Relaxed surfaces of CuMoN2 (P-6m2)

Miller indices refer to the conventional cell with roughly a = 2.9 Å, c = 6.2 Å. A slab's termination, or an adsorbate's site, needn't be the most stable one. Unless it was free, the lattice is the bulk crystal's, which may come from another functional.

A (11-22) slab (7 Cu, 7 Mo and 14 N atoms), relaxed in r2SCAN:
28
Lattice="5.0726 0 0 0 6.7135 0 0 0 24.0883" pbc="T T F"
N 5.048 3.915 7.442
Cu 0.036 5.618 8.049
Mo 4.343 2.637 8.389
N 4.988 0.652 8.631
N 2.495 2.9 8.689
Cu 2.507 4.666 9.373
Mo 1.648 1.333 9.466
N 0.09 2.525 10.136
N 2.494 6.378 10.13
Mo 4.218 0.713 10.705
Cu 0.009 4.156 10.884
N 2.565 1.851 11.245
N 5.054 5.826 11.558
Mo 1.698 0.163 12.044
Cu 2.55 3.52 12.044
N 5.054 1.213 12.53
N 2.565 5.188 12.843
Cu 0.009 2.884 13.204
Mo 4.218 6.326 13.384
N 2.494 0.661 13.959
N 0.09 4.515 13.952
Mo 1.648 5.706 14.622
Cu 2.507 2.373 14.716
N 2.495 4.139 15.399
N 4.988 6.387 15.457
Mo 4.343 4.402 15.7
Cu 0.036 1.421 16.039
N 5.048 3.124 16.646

A (11-22) slab with H2O added as an adsorbate (14 Cu, 2 H, 14 Mo, 28 N and 1 O atoms), relaxed in r2SCAN with the first 30 atoms held:
59
Lattice="5.0726 6.7135 0 -5.0726 6.7135 0 0 0 24.0883" pbc="T T F"
N -0.027 3.914 6.191
N -0.027 10.628 6.191
Cu 0.037 5.618 6.799
Cu 0.037 12.331 6.799
Mo -0.729 2.636 7.138
Mo -0.729 9.35 7.138
N -0.086 0.651 7.381
N -0.086 7.365 7.381
N -2.577 9.613 7.439
N 2.496 9.613 7.439
Cu -2.568 4.665 8.123
Cu 2.504 4.665 8.123
Mo -3.424 8.047 8.216
Mo 1.648 8.047 8.216
N 0.091 2.524 8.886
N -2.578 6.378 8.88
N 2.495 6.378 8.88
N 0.091 9.238 8.886
Mo -0.854 7.427 9.455
Mo 4.218 7.427 9.455
Cu 0.012 4.154 9.635
Cu 0.012 10.868 9.635
N -2.507 8.564 9.995
N 2.566 8.564 9.995
N -0.018 5.825 10.308
N -0.018 12.539 10.308
Cu -2.524 3.52 10.794
Cu 2.549 3.52 10.794
Mo -3.374 6.876 10.794
Mo 1.698 6.876 10.794
N -0.02 1.221 11.276
N -0.02 7.94 11.284
N -2.505 5.184 11.582
N 2.557 5.182 11.595
Cu 0.006 2.883 11.963
Cu -0.034 9.608 11.996
Mo -0.854 6.327 12.129
Mo 4.217 6.328 12.135
N 0.088 4.518 12.699
N -2.574 7.366 12.703
N 2.482 7.384 12.693
N 0.055 11.249 12.759
Mo -3.425 5.683 13.354
Mo 1.656 5.706 13.354
Cu -2.514 9.081 13.435
Cu 2.539 9.096 13.445
N 2.486 4.114 14.133
N -0.01 13.218 14.112
N -2.543 4.135 14.168
N -0.081 6.375 14.225
Mo -0.714 4.415 14.469
Mo -0.78 11.176 14.541
Cu -0.015 1.535 14.734
Cu 0.057 8.116 14.775
N -0.031 9.827 15.334
N -0.032 3.182 15.498
H 3.879 6.589 16.196
O 3.727 5.644 16.376
H 2.838 5.535 16.734

A (11-22) slab with H2O added as an adsorbate (14 Cu, 2 H, 14 Mo, 28 N and 1 O atoms), relaxed in r2SCAN with the first 30 atoms held:
59
Lattice="5.0726 6.7135 0 -5.0726 6.7135 0 0 0 24.0883" pbc="T T F"
N -0.027 3.914 6.191
N -0.027 10.628 6.191
Cu 0.037 5.618 6.799
Cu 0.037 12.331 6.799
Mo -0.729 2.636 7.138
Mo -0.729 9.35 7.138
N -0.086 0.651 7.381
N -0.086 7.365 7.381
N -2.577 9.613 7.439
N 2.496 9.613 7.439
Cu -2.568 4.665 8.123
Cu 2.504 4.665 8.123
Mo -3.424 8.047 8.216
Mo 1.648 8.047 8.216
N 0.091 2.524 8.886
N -2.578 6.378 8.88
N 2.495 6.378 8.88
N 0.091 9.238 8.886
Mo -0.854 7.427 9.455
Mo 4.218 7.427 9.455
Cu 0.012 4.154 9.635
Cu 0.012 10.868 9.635
N -2.507 8.564 9.995
N 2.566 8.564 9.995
N -0.018 5.825 10.308
N -0.018 12.539 10.308
Cu -2.524 3.52 10.794
Cu 2.549 3.52 10.794
Mo -3.374 6.876 10.794
Mo 1.698 6.876 10.794
N -0.019 1.225 11.278
N -0.016 7.939 11.28
N -2.516 5.195 11.59
N 2.564 5.182 11.589
Cu -0.012 2.888 11.989
Cu 0.011 9.607 11.968
Mo -0.859 6.334 12.13
Mo 4.225 6.329 12.135
N 2.491 7.347 12.69
N -2.59 7.4 12.677
N 0.095 11.248 12.711
N 0.057 4.526 12.752
Mo -3.41 5.711 13.375
Mo 1.643 5.689 13.368
Cu 2.55 9.041 13.404
Cu -2.522 9.119 13.404
N -2.602 4.049 14.044
N 2.513 4.132 14.163
N -0.026 6.471 14.158
N -0.114 13.14 14.21
Mo -0.831 4.493 14.495
Mo -0.728 11.15 14.466
Cu 0.045 8.24 14.742
Cu -0.125 1.488 14.759
N -0.109 3.195 15.4
O -2.41 6.262 15.504
H -1.938 7.118 15.478
N -0.026 9.908 15.472
H -3.089 6.303 16.192

A (11-22) slab with NH3 added as an adsorbate (14 Cu, 3 H, 14 Mo and 29 N atoms), relaxed in r2SCAN with the first 30 atoms held:
60
Lattice="5.0726 6.7135 0 -5.0726 6.7135 0 0 0 24.0883" pbc="T T F"
N -0.027 3.914 6.191
N -0.027 10.628 6.191
Cu 0.037 5.618 6.799
Cu 0.037 12.331 6.799
Mo -0.729 2.636 7.138
Mo -0.729 9.35 7.138
N -0.086 0.651 7.381
N -0.086 7.365 7.381
N -2.577 9.613 7.439
N 2.496 9.613 7.439
Cu -2.568 4.665 8.123
Cu 2.504 4.665 8.123
Mo -3.424 8.047 8.216
Mo 1.648 8.047 8.216
N 0.091 2.524 8.886
N -2.578 6.378 8.88
N 2.495 6.378 8.88
N 0.091 9.238 8.886
Mo -0.854 7.427 9.455
Mo 4.218 7.427 9.455
Cu 0.012 4.154 9.635
Cu 0.012 10.868 9.635
N -2.507 8.564 9.995
N 2.566 8.564 9.995
N -0.018 5.825 10.308
N -0.018 12.539 10.308
Cu -2.524 3.52 10.794
Cu 2.549 3.52 10.794
Mo -3.374 6.876 10.794
Mo 1.698 6.876 10.794
N -0.021 1.221 11.275
N -0.021 7.94 11.284
N -2.502 5.183 11.581
N 2.558 5.182 11.596
Cu 0.009 2.881 11.964
Cu -0.029 9.61 11.996
Mo -0.853 6.326 12.129
Mo 4.217 6.327 12.135
N 0.09 4.517 12.698
N -2.573 7.364 12.702
N 2.481 7.386 12.692
N 0.061 11.25 12.763
Mo -3.427 5.681 13.354
Mo 1.658 5.705 13.35
Cu -2.524 9.077 13.439
Cu 2.549 9.101 13.442
N 2.483 4.11 14.139
N -0.001 13.224 14.102
N -2.539 4.14 14.179
N -0.081 6.373 14.222
Mo -0.707 4.408 14.469
Mo -0.787 11.167 14.55
Cu -0.02 1.544 14.722
Cu 0.048 8.107 14.795
N -0.043 9.817 15.356
N -0.041 3.179 15.518
H 3.642 6.547 16.299
N 3.761 5.55 16.466
H 2.913 5.174 16.88
H -0.557 12.152 17.135
